Relaxed crystal structures

FeIr2Cu (R-3m), relaxed in r2SCAN:
{"group": "R-3m", "cell": {"a": 2.69, "c": 25.366}, "sites": [["Fe", "3a", 0, 0, 0], ["Cu", "3b", 0, 0, 0.5], ["Ir", "6c", 0, 0, 0.2513]]}

CaFeCuAs2 (P3m1), relaxed in r2SCAN:
{"group": "P3m1", "cell": {"a": 4.034, "c": 6.917}, "sites": [["Ca", "1a", 0, 0, 0], ["As", "1b", "1/3", "2/3", 0.2835], ["As", "1c", "2/3", "1/3", 0.7424], ["Fe", "1c", "2/3", "1/3", 0.4001], ["Cu", "1b", "1/3", "2/3", 0.6385]]}

SrFeCuAs2 (P3m1), relaxed in r2SCAN:
{"group": "P3m1", "cell": {"a": 4.099, "c": 7.222}, "sites": [["Sr", "1a", 0, 0, 0], ["As", "1b", "1/3", "2/3", 0.2956], ["As", "1c", "2/3", "1/3", 0.7298], ["Fe", "1c", "2/3", "1/3", 0.4037], ["Cu", "1b", "1/3", "2/3", 0.6345]]}

NaFeCuAsTe (P3m1), relaxed in r2SCAN:
{"group": "P3m1", "cell": {"a": 4.065, "c": 7.598}, "sites": [["Na", "1a", 0, 0, 0], ["As", "1b", "1/3", "2/3", 0.2529], ["Te", "1c", "2/3", "1/3", 0.7079], ["Fe", "1c", "2/3", "1/3", 0.3623], ["Cu", "1b", "1/3", "2/3", 0.5642]]}

Ca2FeCuAs2 (P-6m2), relaxed in r2SCAN:
{"group": "P-6m2", "cell": {"a": 4.171, "c": 8.119}, "sites": [["Ca", "2g", 0, 0, 0.2538], ["Fe", "1c", "1/3", "2/3", 0], ["As", "1e", "2/3", "1/3", 0], ["Cu", "1f", "2/3", "1/3", 0.5], ["As", "1d", "1/3", "2/3", 0.5]]}

MgFeCuAs2 (P3m1), relaxed in r2SCAN:
{"group": "P3m1", "cell": {"a": 3.951, "c": 6.557}, "sites": [["Mg", "1a", 0, 0, 0], ["As", "1b", "1/3", "2/3", 0.2658], ["As", "1c", "2/3", "1/3", 0.7642], ["Fe", "1c", "2/3", "1/3", 0.3977], ["Cu", "1b", "1/3", "2/3", 0.6385]]}

MgFe3CuAs4 (P-43m), relaxed in r2SCAN:
{"group": "P-43m", "cell": {"a": 5.714}, "sites": [["Mg", "1a", 0, 0, 0], ["Cu", "1b", 0.5, 0.5, 0.5], ["Fe", "3c", 0, 0.5, 0.5], ["As", "4e", 0.2592, 0.2592, 0.2592]]}

FeAs (F-43m), relaxed in r2SCAN:
{"group": "F-43m", "cell": {"a": 5.529}, "sites": [["Fe", "4a", 0, 0, 0], ["As", "4c", 0.25, 0.25, 0.25]]}

Ca2FeCu2ZnAs4 (P3m1), relaxed in r2SCAN:
{"group": "P3m1", "cell": {"a": 4.067, "c": 13.776}, "sites": [["Ca", "1a", 0, 0, 0], ["As", "1b", "1/3", "2/3", 0.1401], ["Fe", "1c", "2/3", "1/3", 0.1972], ["Zn", "1b", "1/3", "2/3", 0.3237], ["As", "1c", "2/3", "1/3", 0.379], ["Ca", "1a", 0, 0, 0.5206], ["As", "1b", "1/3", "2/3", 0.6496], ["Cu", "1c", "2/3", "1/3", 0.6962], ["Cu", "1b", "1/3", "2/3", 0.8252], ["As", "1c", "2/3", "1/3", 0.8717]]}

Ca2FeCu2ZnAs4 (P3m1), relaxed in r2SCAN:
{"group": "P3m1", "cell": {"a": 4.044, "c": 13.938}, "sites": [["Ca", "1a", 0, 0, 0], ["As", "1b", "1/3", "2/3", 0.1432], ["Fe", "1c", "2/3", "1/3", 0.2007], ["Cu", "1b", "1/3", "2/3", 0.3182], ["As", "1c", "2/3", "1/3", 0.3703], ["Ca", "1a", 0, 0, 0.5061], ["As", "1b", "1/3", "2/3", 0.6371], ["Zn", "1c", "2/3", "1/3", 0.6958], ["Cu", "1b", "1/3", "2/3", 0.8233], ["As", "1c", "2/3", "1/3", 0.8741]]}

Li2FeCuAs2 (R3m), relaxed in r2SCAN:
{"group": "R3m", "cell": {"a": 4.078, "c": 20.009}, "sites": [["Fe", "3a", 0, 0, 0], ["Cu", "3a", 0, 0, 0.4946], ["As", "3a", 0, 0, 0.1202], ["As", "3a", 0, 0, 0.6239], ["Li", "3a", 0, 0, 0.2418], ["Li", "3a", 0, 0, 0.7519]]}

CaFeCuAs2 (I-4m2), relaxed in r2SCAN:
{"group": "I-4m2", "cell": {"a": 3.936, "c": 11.969}, "sites": [["Ca", "2a", 0, 0, 0], ["Fe", "2c", 0, 0.5, 0.25], ["Cu", "2d", 0, 0.5, 0.75], ["As", "4e", 0, 0, 0.3677]]}
